Relaxed crystal structures

BeFe2O4 (Pnma), relaxed in r2SCAN+U:
{"group": "Pnma", "cell": {"a": 9.895, "b": 5.784, "c": 4.619}, "sites": [["Fe", "4a", 0, 0, 0], ["Fe", "4c", 0.2763, 0.25, 0.9881], ["Be", "4c", 0.0941, 0.25, 0.4289], ["O", "4c", 0.0914, 0.25, 0.7698], ["O", "4c", 0.4388, 0.25, 0.2302], ["O", "8d", 0.1634, 0.0248, 0.2639]]}

FeAl3O6 (R-3), relaxed in r2SCAN+U:
{"group": "R-3", "cell": {"a": 4.834, "c": 26.512}, "sites": [["Fe", "6c", 0, 0, 0.3205], ["Al", "6c", 0, 0, 0.0772], ["Al", "6c", 0, 0, 0.1764], ["Al", "6c", 0, 0, 0.4268], ["O", "18f", 0.6935, 0.0003, 0.126], ["O", "18f", 0.3122, 0.0152, 0.3783]]}

FeAl3O6 (R32), relaxed in r2SCAN+U:
{"group": "R32", "cell": {"a": 4.841, "c": 26.394}, "sites": [["Fe", "6c", 0, 0, 0.302], ["Al", "6c", 0, 0, 0.0531], ["Al", "6c", 0, 0, 0.1985], ["Al", "6c", 0, 0, 0.4503], ["O", "9d", 0.7098, 0, 0], ["O", "18f", 0.3149, 0.0018, 0.2477], ["O", "9e", 0.6939, 0, 0.5]]}

FeAl3O6 (R3), relaxed in r2SCAN+U:
{"group": "R3", "cell": {"a": 4.842, "c": 26.334}, "sites": [["Fe", "3a", 0, 0, 0.179], ["Fe", "3a", 0, 0, 0.4279], ["Al", "3a", 0, 0, 0.0726], ["Al", "3a", 0, 0, 0.3243], ["Al", "3a", 0, 0, 0.5755], ["Al", "3a", 0, 0, 0.6754], ["Al", "3a", 0, 0, 0.8248], ["Al", "3a", 0, 0, 0.9271], ["O", "9b", 0.7083, 0.0226, 0.1237], ["O", "9b", 0.3152, 0.0045, 0.3723], ["O", "9b", 0.6953, 0.0038, 0.6244], ["O", "9b", 0.3082, 0.0221, 0.8757]]}

FeAl3O6 (R32), relaxed in r2SCAN+U:
{"group": "R32", "cell": {"a": 4.827, "c": 53.071}, "sites": [["Fe", "6c", 0, 0, 0.0282], ["Fe", "6c", 0, 0, 0.3502], ["Al", "6c", 0, 0, 0.1011], ["Al", "6c", 0, 0, 0.1511], ["Al", "6c", 0, 0, 0.2227], ["Al", "6c", 0, 0, 0.2722], ["Al", "6c", 0, 0, 0.4026], ["Al", "6c", 0, 0, 0.475], ["O", "9d", 0.3046, 0, 0], ["O", "18f", 0.6946, 0.0002, 0.1261], ["O", "18f", 0.3065, -0.0002, 0.2478], ["O", "18f", 0.6868, -0.0142, 0.3784], ["O", "9e", 0.3055, 0, 0.5]]}
